Relaxed point defects in W3Te2Se4 (Cm)

Each is one defect in a periodic cell, named by the atoms that it adds and removes. Nearby atoms may have rearranged, and its site needn't be the most stable one. Unless it was free, the lattice is the bulk crystal's, which may come from another functional.

One interstitial W atom (Se24Te12W19, charge +3, atomic moments summing to 2.7 μB), relaxed in r2SCAN+rVV10:
55
Lattice="0 10.1561 0 6.7688 5.0781 6.764 10.8083 5.0781 -6.9235" pbc="T T T"
Se 10.746 8.451 -5.29
Se 10.754 11.865 -5.287
Te 10.815 15.244 -5.196
Te 11.659 10.156 -1.965
Te 14.64 15.233 -2.003
Te 8.747 5.075 -1.908
Se 11.673 6.774 -1.868
Se 14.678 8.513 -1.91
Se 14.667 11.801 -1.926
Se 11.675 13.534 -1.866
Te 2.919 5.077 -1.758
Se 8.739 8.439 -1.766
Te 5.832 10.154 -1.813
Se 8.74 11.867 -1.767
Se 2.956 1.691 -1.719
Se 5.826 3.412 -1.666
Se 5.825 6.735 -1.655
Se 2.968 8.449 -1.719
W 10.699 8.373 -0.161
W 13.755 10.165 -0.212
W 10.699 11.941 -0.16
W 16.525 11.966 -0.196
W 13.61 13.438 -0.244
W 10.856 15.237 -0.175
W 16.72 15.242 -0.226
W 13.61 17.032 -0.247
W 16.54 18.518 -0.189
W 7.793 6.821 -0.061
W 7.928 10.156 -0.084
W 7.792 13.493 -0.061
W 1.857 3.22 -0.041
W 4.981 5.071 0.04
W 1.867 6.941 -0.036
W 4.804 8.368 -0.011
W 2.144 10.153 -0.015
W 4.801 11.95 -0.019
Se 14.622 18.618 1.444
Se 14.618 11.855 1.45
Se 11.765 13.54 1.475
Te 14.633 15.239 1.528
Se 11.769 16.931 1.474
Se 8.846 8.461 1.561
Te 11.741 10.159 1.615
Se 8.848 11.848 1.559
Te 2.716 5.072 1.689
Se 5.924 6.84 1.671
Se 2.922 8.465 1.676
Te 5.9 10.161 1.725
Se 2.92 11.841 1.669
Se 5.927 13.457 1.665
Te 8.888 15.235 1.706
W 4.907 5.055 3.153
Te 6.828 5.086 5.046
Se 6.762 8.45 5.035
Se 6.771 11.869 5.037

One interstitial W atom (Se24Te12W19, charge +1, atomic moments summing to 0.9 μB), loosely relaxed in r2SCAN+rVV10:
55
Lattice="0 10.1561 0 6.7688 5.0781 6.764 10.8083 5.0781 -6.9235" pbc="T T T"
Te 10.893 15.244 -5.182
Se 10.963 8.542 -5.145
Se 10.957 11.764 -5.142
Te 11.439 10.169 -2.098
Te 8.757 5.079 -1.894
Te 5.848 10.155 -1.858
Te 14.685 15.235 -1.904
Te 2.986 5.076 -1.789
Se 11.672 6.776 -1.783
Se 14.581 8.449 -1.798
Se 14.6 11.871 -1.808
Se 11.676 13.547 -1.781
Se 2.956 1.703 -1.709
Se 5.862 3.376 -1.742
Se 5.86 6.777 -1.737
Se 2.955 8.442 -1.711
Se 8.736 8.433 -1.745
Se 8.734 11.883 -1.741
W 15.564 10.154 -0.163
W 16.768 12.301 -0.18
W 16.882 15.233 -0.172
W 16.777 18.167 -0.178
W 5.049 5.077 -0.053
W 7.754 6.833 -0.074
W 4.854 8.372 -0.052
W 10.676 8.441 -0.103
W 7.896 10.16 -0.088
W 13.141 10.16 -0.145
W 4.857 11.943 -0.053
W 10.679 11.891 -0.103
W 7.749 13.493 -0.072
W 13.579 13.49 -0.137
W 10.801 15.242 -0.112
W 13.575 16.982 -0.14
W 1.949 3.31 -0.018
W 1.943 6.847 -0.021
W 2.152 10.154 -0.036
Se 14.612 11.86 1.494
Se 11.706 13.549 1.545
Se 11.704 16.93 1.543
Se 14.622 18.602 1.497
Se 5.884 6.777 1.619
Se 8.764 8.446 1.566
Se 2.978 8.455 1.641
Se 2.979 11.85 1.638
Se 8.766 11.872 1.566
Se 5.883 13.531 1.623
Te 14.722 15.238 1.605
Te 3.037 5.079 1.75
Te 5.884 10.157 1.716
Te 8.804 15.24 1.717
Te 11.517 10.16 1.871
Se 6.914 8.553 4.942
Se 6.906 11.748 4.939
Te 6.824 5.071 4.978

Se in place of one W atom (Se25Te12W17, charge +2), relaxed in r2SCAN+rVV10:
54
Lattice="0 10.1561 0 6.7688 5.0781 6.764 10.8083 5.0781 -6.9235" pbc="T T T"
Se 10.828 11.875 -5.252
Se 10.834 8.471 -5.247
Te 10.679 15.311 -5.069
Te 2.948 5.045 -1.879
Te 8.819 5.083 -1.876
Te 11.694 10.166 -1.898
Te 14.634 15.246 -1.916
Se 5.935 3.436 -1.765
Se 5.931 6.709 -1.767
Se 11.707 6.788 -1.783
Se 3.093 8.264 -1.764
Se 8.779 8.464 -1.758
Se 14.604 8.457 -1.8
Te 5.81 10.17 -1.848
Se 8.785 11.863 -1.758
Se 14.56 11.888 -1.808
Se 11.708 13.551 -1.774
Se 3.007 1.798 -1.644
W 16.519 18.559 -0.15
W 5.007 5.074 -0.064
W 7.799 6.843 -0.078
W 4.968 8.27 -0.06
W 10.692 8.387 -0.105
Se 1.553 9.465 -0.051
W 7.905 10.172 -0.099
W 13.763 10.175 -0.126
W 10.691 11.95 -0.101
W 16.434 11.988 -0.125
W 4.898 12.062 -0.098
W 7.804 13.482 -0.072
W 13.61 13.486 -0.11
W 16.712 15.246 -0.14
W 10.865 15.254 -0.101
W 13.606 17.013 -0.123
W 1.936 6.762 -0.019
W 1.986 3.437 0.062
Se 14.632 18.616 1.528
Se 5.949 6.715 1.626
Se 8.798 8.479 1.569
Se 8.797 11.849 1.576
Se 14.577 11.875 1.573
Se 2.967 11.956 1.584
Se 11.716 13.549 1.565
Se 5.921 13.569 1.631
Se 11.722 16.951 1.567
Se 3.126 8.342 1.658
Te 5.849 10.184 1.678
Te 11.724 10.165 1.67
Te 8.852 15.244 1.72
Te 14.663 15.259 1.665
Te 3.02 5.137 1.833
Te 6.559 5.191 4.904
Se 6.756 11.851 5.094
Se 6.786 8.465 5.16

Se in place of one W atom (Se25Te12W17, charge +4), relaxed in r2SCAN+rVV10:
54
Lattice="0 10.1561 0 6.7688 5.0781 6.764 10.8083 5.0781 -6.9235" pbc="T T T"
Te 10.811 15.225 -5.394
Se 10.811 8.472 -5.254
Se 10.801 11.837 -5.26
Te 8.808 5.075 -1.94
Te 5.846 10.147 -1.88
Te 11.681 10.154 -1.906
Te 14.605 15.231 -1.935
Se 11.68 6.762 -1.796
Se 14.546 8.44 -1.828
Se 8.761 8.453 -1.764
Se 8.765 11.85 -1.769
Se 14.557 11.862 -1.83
Se 11.683 13.546 -1.79
Se 2.962 1.928 -1.695
Se 5.894 3.413 -1.734
Se 5.891 6.735 -1.731
Se 2.957 8.21 -1.696
W 4.93 5.076 -0.056
W 7.805 6.804 -0.091
W 10.673 8.375 -0.123
W 7.902 10.159 -0.097
W 13.77 10.163 -0.133
W 10.675 11.941 -0.12
W 16.373 12.027 -0.122
W 7.807 13.506 -0.096
W 13.592 13.476 -0.127
W 10.814 15.241 -0.118
W 16.693 15.227 -0.149
W 13.586 16.992 -0.13
W 16.368 18.443 -0.127
W 1.942 3.555 -0.009
W 1.947 6.608 0.005
W 4.935 8.315 -0.03
Se 2.954 10.16 -0.009
W 4.939 11.994 -0.037
Se 11.692 13.539 1.543
Se 11.692 16.933 1.546
Se 5.943 6.714 1.612
Se 8.795 8.455 1.555
Te 11.708 10.162 1.649
Se 8.797 11.858 1.559
Se 14.556 11.864 1.581
Se 5.942 13.588 1.609
Se 14.55 18.605 1.57
Se 2.985 8.228 1.67
Se 2.985 12.096 1.665
Te 8.83 15.233 1.734
Te 14.632 15.235 1.659
Te 5.919 10.161 1.77
Te 3.029 5.079 1.934
Te 9.727 10.158 4.782
Se 6.744 8.452 5.122
Se 6.747 11.847 5.131
Te 6.778 5.083 5.325

Se in place of one W atom (Se25Te12W17, charge -2, atomic moments summing to 1.6 μB), relaxed in r2SCAN+rVV10:
54
Lattice="0 10.1561 0 6.7688 5.0781 6.764 10.8083 5.0781 -6.9235" pbc="T T T"
Se 10.843 11.833 -5.283
Te 10.896 15.274 -5.188
Se 10.547 8.378 -5.147
Te 3.077 5.132 -1.91
Te 8.784 5.061 -1.875
Te 11.686 10.122 -1.905
Te 14.574 15.248 -1.944
Se 11.686 6.764 -1.798
Se 8.787 8.435 -1.758
Se 14.666 8.45 -1.793
Te 5.878 10.119 -1.837
Se 8.791 11.827 -1.753
Se 14.524 11.826 -1.842
Se 11.684 13.519 -1.775
Se 3 1.631 -1.683
Se 5.898 3.336 -1.725
Se 5.895 6.774 -1.725
Se 2.974 8.426 -1.744
W 16.592 15.193 -0.155
W 7.806 6.849 -0.068
W 10.683 8.348 -0.1
W 7.952 10.12 -0.076
W 13.744 10.144 -0.133
W 10.691 11.905 -0.099
W 16.357 11.893 -0.141
W 7.8 13.437 -0.072
W 13.595 13.45 -0.126
W 10.839 15.234 -0.107
W 13.576 17.015 -0.134
W 16.595 18.553 -0.15
Se 1.481 4.152 -0.006
W 5.098 5.064 -0.048
W 2.038 6.869 -0.014
W 4.854 8.352 -0.036
W 2.185 10.083 -0.024
W 4.921 11.897 -0.049
Se 14.681 18.603 1.512
Se 5.928 6.77 1.622
Se 8.818 8.438 1.6
Se 3.006 11.812 1.589
Se 8.818 11.827 1.587
Se 14.544 11.825 1.579
Se 5.921 13.493 1.613
Se 11.709 13.524 1.551
Se 11.716 16.916 1.568
Se 2.997 8.431 1.691
Te 5.923 10.129 1.734
Te 11.726 10.123 1.671
Te 8.825 15.216 1.712
Te 14.611 15.25 1.653
Te 3.116 5.128 1.854
Te 6.818 5.12 5.03
Se 6.486 8.371 5.005
Se 6.786 11.834 5.125

Se in place of one W atom (Se25Te12W17, charge -4), loosely relaxed in r2SCAN+rVV10:
54
Lattice="0 10.1561 0 6.7688 5.0781 6.764 10.8083 5.0781 -6.9235" pbc="T T T"
Se 10.899 8.398 -5.354
Se 10.799 11.816 -5.243
Te 10.767 15.227 -5.142
Te 8.781 5.063 -1.896
Te 2.921 5.155 -1.851
Te 11.672 10.1 -1.886
Te 14.613 15.184 -1.927
Se 5.89 6.708 -1.793
Se 11.689 6.735 -1.783
Se 8.76 8.404 -1.793
Se 14.606 8.429 -1.768
Se 8.784 11.822 -1.772
Se 14.548 11.834 -1.809
Se 11.679 13.496 -1.782
Se 5.906 3.373 -1.727
Se 2.961 8.394 -1.68
Te 5.765 10.181 -1.736
W 16.666 15.231 -0.153
W 5.026 5.088 -0.066
W 7.76 6.815 -0.079
W 4.873 8.195 -0.066
W 10.642 8.314 -0.099
W 7.991 10.1 -0.099
W 13.729 10.137 -0.112
W 10.671 11.901 -0.098
W 16.403 11.863 -0.134
W 4.638 12.103 -0.05
W 7.854 13.448 -0.089
W 13.57 13.433 -0.109
W 10.825 15.203 -0.109
W 13.589 16.963 -0.12
W 16.519 18.484 -0.133
W 2.168 3.296 -0.027
W 1.843 6.84 -0.017
Se 2.386 10.935 0.01
Se 14.62 18.576 1.538
Se 2.995 8.392 1.615
Se 8.766 8.418 1.598
Te 5.81 10.172 1.599
Se 8.784 11.82 1.58
Se 14.573 11.828 1.573
Se 5.939 13.535 1.581
Se 11.686 13.503 1.569
Se 11.708 16.887 1.558
Se 5.906 6.712 1.656
Te 11.694 10.1 1.675
Te 8.811 15.213 1.713
Te 14.649 15.193 1.663
Te 2.979 5.155 1.777
Se 3.089 12.136 2.076
Se 9.839 7.1 4.616
Te 6.693 5.073 5.023
Se 6.723 11.823 5.089
Se 6.828 8.388 5.197

Se in place of one W atom (Se25Te12W17, charge +1, atomic moments summing to 0.9 μB), loosely relaxed in r2SCAN+rVV10:
54
Lattice="0 10.1561 0 6.7688 5.0781 6.764 10.8083 5.0781 -6.9235" pbc="T T T"
Se 10.832 8.487 -5.258
Se 10.835 11.876 -5.267
Te 10.69 15.321 -5.08
Te 2.948 5.05 -1.868
Te 8.818 5.083 -1.879
Te 11.692 10.167 -1.897
Te 14.628 15.25 -1.922
Se 5.937 6.714 -1.759
Se 11.707 6.789 -1.779
Se 3.104 8.28 -1.77
Se 8.782 8.467 -1.752
Se 14.599 8.457 -1.801
Te 5.812 10.176 -1.83
Se 8.787 11.861 -1.757
Se 14.564 11.889 -1.808
Se 11.705 13.552 -1.774
Se 5.921 3.421 -1.749
Se 2.974 1.765 -1.637
W 16.507 18.569 -0.153
W 5.012 5.078 -0.06
W 7.811 6.839 -0.074
W 4.962 8.274 -0.058
W 10.695 8.389 -0.1
Se 1.552 9.462 -0.061
W 7.909 10.173 -0.09
W 13.759 10.175 -0.126
W 10.693 11.949 -0.098
W 16.45 11.999 -0.136
W 4.87 12.051 -0.067
W 7.813 13.484 -0.074
W 13.607 13.49 -0.112
W 10.859 15.253 -0.099
W 16.702 15.252 -0.148
W 13.608 17.015 -0.12
W 1.961 3.401 0.024
W 1.961 6.768 -0.028
Se 14.632 18.621 1.531
Se 5.951 6.719 1.624
Se 8.802 8.477 1.576
Se 8.801 11.853 1.579
Se 14.587 11.879 1.563
Se 2.99 11.953 1.623
Se 5.929 13.574 1.624
Se 11.719 13.552 1.565
Se 11.723 16.949 1.569
Se 3.12 8.339 1.658
Te 5.854 10.183 1.688
Te 11.727 10.167 1.674
Te 8.85 15.241 1.725
Te 14.666 15.259 1.666
Te 3.01 5.099 1.814
Te 6.555 5.182 4.895
Se 6.774 8.477 5.136
Se 6.762 11.861 5.097

Se in place of one W atom (Se25Te12W17, charge +3, atomic moments summing to 0.8 μB), loosely relaxed in r2SCAN+rVV10:
54
Lattice="0 10.1561 0 6.7688 5.0781 6.764 10.8083 5.0781 -6.9235" pbc="T T T"
Te 10.813 15.235 -5.388
Se 10.801 11.838 -5.259
Se 10.805 8.48 -5.246
Te 8.806 5.077 -1.931
Te 5.843 10.151 -1.871
Te 11.682 10.153 -1.905
Te 14.601 15.231 -1.927
Se 11.677 6.762 -1.802
Se 14.551 8.437 -1.83
Se 8.76 8.454 -1.763
Se 8.765 11.851 -1.767
Se 14.569 11.857 -1.828
Se 11.681 13.544 -1.796
Se 2.961 1.931 -1.699
Se 5.895 3.412 -1.73
Se 5.89 6.737 -1.732
Se 2.962 8.208 -1.707
W 16.692 15.23 -0.15
W 4.94 5.078 -0.052
W 7.801 6.808 -0.09
W 10.676 8.37 -0.123
W 7.9 10.159 -0.094
W 13.767 10.16 -0.137
W 10.677 11.943 -0.121
W 16.386 12.029 -0.116
W 7.809 13.504 -0.092
W 13.581 13.465 -0.131
W 10.818 15.239 -0.118
W 13.575 17.004 -0.132
W 16.381 18.435 -0.135
W 1.934 3.552 -0.002
W 1.943 6.607 0.002
W 4.927 8.31 -0.032
Se 2.95 10.162 -0.012
W 4.931 12.002 -0.032
Se 11.692 13.539 1.546
Se 11.692 16.932 1.549
Se 5.943 6.72 1.616
Se 8.796 8.455 1.556
Te 11.71 10.159 1.646
Se 8.798 11.856 1.56
Se 14.553 11.865 1.575
Se 5.944 13.588 1.613
Te 14.627 15.235 1.646
Se 14.559 18.606 1.566
Se 2.983 8.23 1.673
Se 2.989 12.096 1.677
Te 8.831 15.235 1.731
Te 5.915 10.16 1.764
Te 3.029 5.081 1.927
Te 9.729 10.154 4.794
Se 6.743 8.453 5.123
Se 6.746 11.838 5.121
Te 6.779 5.067 5.314

Se in place of one W atom (Se25Te12W17, charge -1, atomic moments summing to 0.8 μB), relaxed in r2SCAN+rVV10:
54
Lattice="0 10.1561 0 6.7688 5.0781 6.764 10.8083 5.0781 -6.9235" pbc="T T T"
Se 10.824 11.833 -5.275
Se 10.568 8.39 -5.187
Te 10.891 15.273 -5.189
Te 14.571 15.245 -1.957
Te 3.06 5.128 -1.888
Te 8.786 5.062 -1.881
Te 11.681 10.122 -1.913
Se 11.699 6.765 -1.787
Se 8.786 8.431 -1.759
Se 14.655 8.456 -1.796
Te 5.874 10.119 -1.836
Se 8.789 11.825 -1.751
Se 14.52 11.826 -1.839
Se 11.683 13.52 -1.779
Se 3.005 1.629 -1.685
Se 5.902 3.337 -1.728
Se 5.89 6.769 -1.727
Se 2.967 8.423 -1.728
W 16.581 15.22 -0.159
W 16.581 18.547 -0.151
W 7.801 6.841 -0.071
W 10.69 8.36 -0.103
W 7.947 10.116 -0.078
W 13.73 10.145 -0.133
W 10.698 11.901 -0.103
W 16.362 11.901 -0.144
W 7.801 13.443 -0.073
W 13.595 13.46 -0.128
W 10.837 15.231 -0.111
W 13.607 17.005 -0.134
Se 1.526 4.098 0.006
W 5.103 5.057 -0.045
W 1.993 6.866 -0.008
W 4.856 8.349 -0.036
W 2.192 10.096 -0.022
W 4.924 11.907 -0.046
Se 11.707 13.526 1.548
Se 14.671 18.61 1.515
Se 5.93 6.767 1.625
Se 8.818 8.434 1.593
Se 3.013 11.809 1.601
Se 8.818 11.825 1.58
Se 14.542 11.828 1.571
Se 5.928 13.494 1.619
Se 11.725 16.917 1.553
Se 2.993 8.429 1.681
Te 5.925 10.128 1.734
Te 11.72 10.125 1.676
Te 8.83 15.218 1.712
Te 14.608 15.248 1.664
Te 3.109 5.136 1.848
Te 6.818 5.117 5.032
Se 6.52 8.381 5.049
Se 6.772 11.835 5.117

Te in place of one W atom (Se24Te13W17, charge +2), loosely relaxed in r2SCAN+rVV10:
54
Lattice="0 10.1561 0 6.7688 5.0781 6.764 10.8083 5.0781 -6.9235" pbc="T T T"
Se 10.848 8.469 -5.273
Se 10.83 11.871 -5.253
Te 10.616 15.319 -5.035
Te 8.819 5.074 -1.876
Te 11.687 10.161 -1.901
Te 14.629 15.254 -1.911
Se 5.917 3.416 -1.779
Se 5.948 6.686 -1.768
Se 11.705 6.787 -1.781
Se 3.128 8.232 -1.775
Se 8.777 8.456 -1.759
Se 14.593 8.456 -1.791
Te 5.798 10.165 -1.826
Se 8.778 11.846 -1.758
Se 14.535 11.905 -1.807
Se 11.699 13.549 -1.782
Se 2.988 1.817 -1.653
W 5.009 5.055 -0.062
W 7.804 6.833 -0.074
W 4.998 8.234 -0.055
W 10.686 8.385 -0.104
Te 1.737 9.737 -0.063
W 7.903 10.153 -0.094
W 13.748 10.182 -0.125
W 10.686 11.948 -0.104
W 16.409 11.986 -0.128
W 4.922 12.07 -0.056
W 7.789 13.473 -0.085
W 13.591 13.497 -0.109
W 10.864 15.247 -0.104
W 16.712 15.246 -0.142
W 13.597 17.016 -0.114
W 16.518 18.544 -0.144
W 1.995 3.465 0.004
W 1.932 6.747 -0.018
Se 14.619 18.621 1.533
Se 5.967 6.686 1.633
Se 8.798 8.468 1.577
Se 8.791 11.844 1.567
Se 14.552 11.893 1.571
Se 3.02 11.972 1.601
Se 11.705 13.548 1.567
Se 5.945 13.574 1.643
Se 11.714 16.945 1.569
Se 3.151 8.279 1.678
Te 5.85 10.168 1.694
Te 11.716 10.165 1.669
Te 8.852 15.226 1.714
Te 14.665 15.259 1.666
Te 3.019 5.106 1.84
Te 6.477 5.174 4.871
Te 9.721 10.16 4.868
Se 6.775 8.459 5.146
Se 6.757 11.861 5.101

Te in place of one W atom (Se24Te13W17, charge +4), relaxed in r2SCAN+rVV10:
54
Lattice="0 10.1561 0 6.7688 5.0781 6.764 10.8083 5.0781 -6.9235" pbc="T T T"
Se 10.845 8.456 -5.25
Se 10.846 11.858 -5.249
Te 10.65 15.245 -5.08
Te 8.821 5.077 -1.895
Te 5.803 10.145 -1.87
Te 11.69 10.152 -1.894
Te 14.636 15.234 -1.894
Se 5.903 3.436 -1.78
Se 5.904 6.703 -1.773
Se 11.702 6.777 -1.797
Se 14.568 8.433 -1.803
Se 8.764 8.457 -1.769
Se 8.77 11.844 -1.773
Se 14.562 11.882 -1.809
Se 11.701 13.534 -1.793
Se 3.018 1.871 -1.67
Se 3.022 8.268 -1.668
W 4.937 5.071 -0.064
W 7.774 6.835 -0.093
W 10.667 8.364 -0.113
W 7.875 10.156 -0.106
W 13.771 10.165 -0.125
W 10.672 11.95 -0.115
W 5.002 12.029 -0.061
W 16.435 11.987 -0.12
W 7.778 13.478 -0.104
W 13.585 13.46 -0.111
W 10.872 15.241 -0.119
W 16.747 15.236 -0.133
W 13.583 17.008 -0.114
W 16.444 18.491 -0.11
W 1.968 3.542 -0.006
W 1.977 6.614 0.002
W 5.003 8.269 -0.046
Te 1.978 10.145 -0.035
Se 5.946 6.693 1.632
Se 3.066 8.292 1.62
Se 8.783 8.464 1.559
Te 11.708 10.159 1.648
Se 8.782 11.852 1.554
Se 14.567 11.874 1.578
Se 3.06 12.024 1.605
Se 11.696 13.537 1.561
Se 5.949 13.593 1.626
Se 11.698 16.933 1.565
Se 14.569 18.599 1.567
Te 5.865 10.16 1.733
Te 8.844 15.23 1.692
Te 14.666 15.238 1.652
Te 3.026 5.078 1.923
Te 9.716 10.154 4.79
Te 6.532 5.087 4.968
Se 6.766 8.444 5.131
Se 6.773 11.866 5.141

Te in place of one W atom (Se24Te13W17, charge -2), loosely relaxed in r2SCAN+rVV10:
54
Lattice="0 10.1561 0 6.7688 5.0781 6.764 10.8083 5.0781 -6.9235" pbc="T T T"
Se 10.823 11.857 -5.277
Se 10.599 8.489 -5.178
Te 10.861 15.278 -5.162
Te 8.776 5.073 -1.875
Te 3.001 5.185 -1.907
Te 5.881 10.11 -1.867
Te 11.691 10.153 -1.905
Te 14.569 15.258 -1.935
Se 3.044 1.536 -1.755
Se 11.696 6.784 -1.776
Se 2.96 8.426 -1.756
Se 8.788 8.45 -1.753
Se 14.64 8.475 -1.789
Se 14.56 11.862 -1.813
Se 11.687 13.534 -1.764
Se 5.868 3.356 -1.722
Se 5.879 6.778 -1.733
Se 8.783 11.842 -1.747
W 16.584 15.291 -0.155
W 5.074 5.093 -0.057
W 7.79 6.859 -0.074
W 10.693 8.387 -0.097
W 7.925 10.133 -0.08
W 13.739 10.173 -0.128
W 4.961 11.861 -0.051
W 10.691 11.917 -0.091
W 16.428 11.916 -0.146
W 7.781 13.455 -0.075
W 13.603 13.474 -0.111
W 10.833 15.247 -0.104
W 13.6 17.022 -0.12
W 16.569 18.566 -0.148
Te 1.834 3.291 -0.023
W 1.938 6.927 -0.02
W 4.852 8.371 -0.043
W 2.109 10.026 -0.028
Se 14.664 18.632 1.523
Se 5.905 6.772 1.613
Se 8.811 8.453 1.59
Se 8.798 11.84 1.58
Se 14.594 11.851 1.561
Se 5.891 13.517 1.601
Se 11.705 13.54 1.559
Se 11.717 16.937 1.559
Se 2.984 8.427 1.694
Te 11.731 10.15 1.687
Se 3.067 11.7 1.682
Te 8.81 15.229 1.704
Te 14.617 15.267 1.676
Te 3.044 5.174 1.827
Te 5.924 10.117 1.754
Te 6.773 5.119 4.999
Se 6.523 8.482 5.018
Se 6.758 11.86 5.113

Te in place of one W atom (Se24Te13W17, charge -4), relaxed in r2SCAN+rVV10:
54
Lattice="0 10.1561 0 6.7688 5.0781 6.764 10.8083 5.0781 -6.9235" pbc="T T T"
Se 10.895 8.373 -5.338
Se 10.828 11.815 -5.249
Te 10.724 15.242 -5.158
Te 2.965 5.159 -1.857
Se 5.907 6.697 -1.883
Te 11.673 10.105 -1.858
Te 14.63 15.182 -1.886
Te 8.798 5.088 -1.839
Se 11.709 6.737 -1.781
Se 8.768 8.423 -1.78
Se 14.595 8.418 -1.782
Te 5.775 10.148 -1.766
Se 8.772 11.818 -1.778
Se 14.516 11.837 -1.838
Se 11.677 13.488 -1.803
Se 5.93 3.427 -1.739
Se 3.02 8.369 -1.688
W 16.732 15.206 -0.151
W 5.064 5.146 -0.059
W 7.677 6.868 -0.077
W 4.998 8.124 -0.068
W 10.658 8.3 -0.094
W 7.948 10.125 -0.098
W 13.763 10.132 -0.105
W 10.655 11.927 -0.092
W 16.337 11.906 -0.143
W 4.798 12.099 -0.059
W 7.821 13.432 -0.084
W 13.536 13.392 -0.105
W 10.895 15.186 -0.1
W 13.588 16.991 -0.104
W 16.478 18.474 -0.127
W 2.123 3.367 -0.025
W 1.903 6.806 -0.019
Te 2.331 10.71 -0.034
Se 3.042 8.385 1.595
Se 8.769 8.439 1.594
Te 5.81 10.144 1.617
Se 8.771 11.81 1.596
Se 14.556 11.831 1.604
Se 11.688 13.49 1.602
Se 5.958 13.581 1.599
Te 14.672 15.18 1.638
Se 11.721 16.894 1.578
Se 14.62 18.572 1.574
Se 5.921 6.708 1.749
Te 11.693 10.103 1.656
Te 8.823 15.241 1.67
Te 3.01 5.153 1.792
Se 3.164 12.211 1.975
Se 9.911 7.16 4.686
Te 6.616 5.075 5.006
Se 6.75 11.826 5.104
Se 6.826 8.369 5.176

Te in place of one W atom (Se24Te13W17, charge +1, atomic moments summing to 0.9 μB), relaxed in r2SCAN+rVV10:
54
Lattice="0 10.1561 0 6.7688 5.0781 6.764 10.8083 5.0781 -6.9235" pbc="T T T"
Se 10.835 8.475 -5.276
Se 10.836 11.873 -5.264
Te 10.603 15.313 -5.029
Te 2.958 5.074 -1.882
Te 8.816 5.079 -1.876
Te 11.684 10.162 -1.899
Te 14.627 15.254 -1.918
Se 5.922 3.414 -1.758
Se 5.954 6.697 -1.76
Se 11.703 6.785 -1.778
Se 3.128 8.247 -1.774
Se 8.783 8.46 -1.751
Se 14.585 8.452 -1.794
Te 5.815 10.165 -1.818
Se 8.784 11.853 -1.756
Se 14.538 11.9 -1.808
Se 11.697 13.551 -1.779
Se 2.98 1.791 -1.651
W 5.02 5.068 -0.059
W 7.819 6.83 -0.069
W 4.986 8.244 -0.053
W 10.693 8.385 -0.097
Te 1.708 9.741 -0.062
W 7.91 10.163 -0.087
W 13.743 10.179 -0.127
W 10.692 11.947 -0.1
W 16.42 11.992 -0.138
W 4.904 12.057 -0.052
W 7.813 13.483 -0.077
W 13.592 13.496 -0.113
W 10.856 15.249 -0.099
W 16.705 15.252 -0.149
W 13.598 17.013 -0.115
W 16.504 18.546 -0.149
W 1.968 3.431 -0.008
W 1.946 6.751 -0.023
Se 14.616 18.619 1.531
Se 5.968 6.699 1.632
Se 8.804 8.47 1.58
Se 3.016 11.949 1.595
Se 8.8 11.85 1.576
Se 14.562 11.89 1.561
Se 5.948 13.575 1.63
Se 11.711 13.55 1.567
Se 11.717 16.943 1.572
Se 3.141 8.287 1.677
Te 5.861 10.168 1.694
Te 11.721 10.165 1.675
Te 8.855 15.231 1.729
Te 14.667 15.256 1.665
Te 3.013 5.087 1.82
Te 6.465 5.165 4.849
Se 6.764 8.467 5.13
Se 6.764 11.866 5.1

Te in place of one W atom (Se24Te13W17, charge +3, atomic moments summing to 0.8 μB), relaxed in r2SCAN+rVV10:
54
Lattice="0 10.1561 0 6.7688 5.0781 6.764 10.8083 5.0781 -6.9235" pbc="T T T"
Se 10.852 8.452 -5.263
Se 10.842 11.864 -5.255
Te 10.627 15.257 -5.068
Te 8.82 5.074 -1.902
Te 5.821 10.143 -1.861
Te 11.684 10.152 -1.898
Te 14.636 15.237 -1.898
Se 5.91 3.428 -1.768
Se 5.919 6.7 -1.754
Se 11.701 6.772 -1.788
Se 8.776 8.449 -1.766
Se 14.566 8.437 -1.802
Se 8.776 11.844 -1.765
Se 14.55 11.888 -1.809
Se 11.7 13.538 -1.787
Se 3.007 1.857 -1.667
Se 3.031 8.281 -1.679
W 4.94 5.062 -0.063
W 7.807 6.818 -0.087
W 10.679 8.368 -0.109
W 7.888 10.148 -0.101
W 13.757 10.168 -0.126
W 10.682 11.946 -0.11
W 4.981 12.02 -0.064
W 16.42 11.985 -0.125
W 7.799 13.489 -0.097
W 13.587 13.471 -0.109
W 10.854 15.236 -0.112
W 16.74 15.238 -0.137
W 13.587 17.008 -0.111
W 16.448 18.497 -0.119
W 1.988 3.547 -0.008
W 1.974 6.638 -0.002
W 4.978 8.271 -0.049
Te 1.924 10.113 -0.042
Se 5.953 6.695 1.616
Se 3.068 8.309 1.619
Se 8.793 8.457 1.565
Se 8.787 11.849 1.556
Se 14.561 11.876 1.574
Se 3.049 12.008 1.597
Se 11.7 13.539 1.564
Se 5.949 13.584 1.617
Se 11.701 16.93 1.565
Se 14.574 18.604 1.561
Te 5.876 10.158 1.722
Te 11.71 10.158 1.658
Te 8.847 15.225 1.714
Te 14.669 15.24 1.657
Te 3.028 5.087 1.918
Te 9.722 10.167 4.792
Te 6.503 5.099 4.936
Se 6.774 8.442 5.135
Se 6.771 11.868 5.135
